Relaxed point defects in BaPt3Ga2 (P6/mmm)

Each is one defect in a periodic cell, named by the atoms that it adds and removes. Nearby atoms may have rearranged, and its site needn't be the most stable one. Unless it was free, the lattice is the bulk crystal's, which may come from another functional.

One Ba vacancy (Ba8Ga18Pt27), relaxed in LDA:
53
Lattice="0 9.8199 0 8.5043 -4.9099 0 0 0 -11.7879" pbc="T T T"
Pt 4.252 -2.455 -9.926
Pt 4.252 2.455 -9.926
Pt 0 4.91 -9.926
Pt 7.06 -2.409 -9.782
Pt 2.888 0 -9.782
Pt 7.06 2.409 -9.782
Pt 1.444 2.501 -9.782
Pt 5.617 4.91 -9.782
Pt 1.444 7.319 -9.782
Ba 0 0 -8.099
Ga 5.645 -3.259 -7.857
Ga 2.859 -1.651 -7.857
Ba 5.67 0 -7.853
Ga 2.859 1.651 -7.857
Ga 0 3.301 -7.857
Ga 5.645 3.259 -7.857
Ba 2.835 4.91 -7.853
Ga 0 6.519 -7.857
Pt 4.252 -2.455 -5.894
Pt 7.101 -2.48 -5.894
Pt 2.806 0 -5.894
Pt 1.403 2.43 -5.894
Pt 4.252 2.455 -5.894
Pt 7.101 2.48 -5.894
Pt 0 4.91 -5.894
Pt 5.698 4.91 -5.894
Pt 1.403 7.39 -5.894
Ga 5.645 -3.259 -3.931
Ga 2.859 -1.651 -3.931
Ba 5.67 0 -3.935
Ga 2.859 1.651 -3.931
Ga 0 3.301 -3.931
Ga 5.645 3.259 -3.931
Ba 2.835 4.91 -3.935
Ga 0 6.519 -3.931
Ba 0 0 -3.689
Pt 7.06 -2.409 -2.006
Pt 2.888 0 -2.006
Pt 7.06 2.409 -2.006
Pt 1.444 2.501 -2.006
Pt 5.617 4.91 -2.006
Pt 1.444 7.319 -2.006
Pt 4.252 -2.455 -1.862
Pt 4.252 2.455 -1.862
Pt 0 4.91 -1.862
Ga 5.867 -3.387 0
Ga 2.637 -1.523 0
Ba 5.67 0 0
Ga 2.637 1.523 0
Ga 0 3.045 0
Ga 5.867 3.387 0
Ba 2.835 4.91 0
Ga 0 6.775 0

One Pt vacancy (Ba9Ga18Pt26), relaxed in LDA:
53
Lattice="0 9.8199 0 8.5043 -4.9099 0 0 0 -11.7879" pbc="T T T"
Ba 0.013 0 -11.786
Ba 5.657 0 -11.786
Ga 2.835 1.67 -11.752
Ga 2.835 8.15 -11.752
Pt 7.087 -2.455 -9.823
Pt 8.418 0 -9.823
Pt 1.446 2.504 -9.823
Pt 4.223 2.504 -9.823
Pt 7.087 2.455 -9.823
Pt 5.756 4.91 -9.823
Pt 1.446 7.316 -9.823
Pt 4.223 7.316 -9.823
Ba 0.013 0 -7.86
Ba 5.657 0 -7.86
Ga 2.835 1.67 -7.895
Ba 2.835 4.91 -7.854
Ga 2.835 8.15 -7.895
Ga 5.672 -3.265 -7.85
Ga 8.502 -1.645 -7.85
Ga 8.502 1.645 -7.85
Ga 5.672 3.265 -7.85
Pt 2.835 0 -6.031
Pt 4.248 -2.453 -5.87
Pt 7.087 -2.455 -5.882
Pt 1.422 2.453 -5.87
Pt 4.248 2.453 -5.87
Pt 7.087 2.455 -5.882
Pt 0.002 4.91 -5.91
Pt 5.668 4.91 -5.91
Pt 1.422 7.367 -5.87
Ga 2.835 -1.546 -3.929
Ba 5.683 0 -3.929
Ga 2.835 1.546 -3.929
Ga 0.004 3.283 -3.929
Ga 5.665 3.283 -3.929
Ba 2.835 4.91 -3.929
Ba 8.491 4.91 -3.929
Ga 0.004 6.537 -3.929
Ga 5.665 6.537 -3.929
Pt 4.248 -2.453 -1.989
Pt 7.087 -2.455 -1.976
Pt 1.422 2.453 -1.989
Pt 4.248 2.453 -1.989
Pt 7.087 2.455 -1.976
Pt 1.422 7.367 -1.989
Pt 0.002 4.91 -1.949
Pt 5.668 4.91 -1.949
Pt 2.835 0 -1.828
Ga 5.672 -3.265 -0.009
Ga 8.502 -1.645 -0.009
Ga 8.502 1.645 -0.009
Ga 5.672 3.265 -0.009
Ba 2.835 4.91 -0.005

One Ga vacancy (Ba9Ga17Pt27), relaxed in LDA:
53
Lattice="0 9.8199 0 8.5043 -4.9099 0 0 0 -11.7879" pbc="T T T"
Pt 7.106 -2.444 -9.823
Pt 2.846 0 -9.827
Pt 4.258 2.445 -9.827
Pt 1.398 2.466 -9.823
Pt 7.092 2.465 -9.827
Pt 0 4.888 -9.823
Pt 5.658 4.91 -9.827
Pt 1.412 7.375 -9.827
Pt 4.246 7.355 -9.827
Ga 5.682 -3.266 -7.866
Ga 2.835 -1.637 -7.856
Ba 5.665 0.003 -7.874
Ga 2.822 1.644 -7.866
Ga 0 3.273 -7.861
Ga 5.67 3.273 -7.856
Ba 2.839 4.912 -7.874
Ga 0 6.532 -7.866
Ba 0 9.815 -7.874
Pt 4.256 -2.451 -5.894
Pt 7.088 -2.455 -5.894
Pt 2.83 0.002 -5.894
Pt 7.086 2.449 -5.894
Pt 1.417 2.455 -5.894
Pt 4.248 2.459 -5.894
Pt 0 4.909 -5.894
Pt 5.675 4.912 -5.894
Pt 1.418 7.359 -5.894
Ga 5.682 -3.266 -3.922
Ga 2.835 -1.637 -3.932
Ba 5.665 0.003 -3.914
Ga 2.822 1.644 -3.922
Ga 0 3.273 -3.927
Ga 5.67 3.273 -3.932
Ba 2.839 4.912 -3.914
Ga 0 6.532 -3.922
Ba 0 9.815 -3.914
Pt 7.106 -2.444 -1.965
Pt 2.846 0 -1.961
Pt 4.258 2.445 -1.961
Pt 1.398 2.466 -1.965
Pt 7.092 2.465 -1.961
Pt 0 4.888 -1.965
Pt 5.658 4.91 -1.961
Pt 1.412 7.375 -1.961
Pt 4.246 7.355 -1.961
Ga 2.835 -1.637 0
Ba 5.816 -0.085 0
Ba 0 0.169 0
Ga 2.865 1.619 0
Ga 5.67 3.273 0
Ba 2.688 4.825 0
Ga 5.639 6.529 0
Ga 0 6.582 0
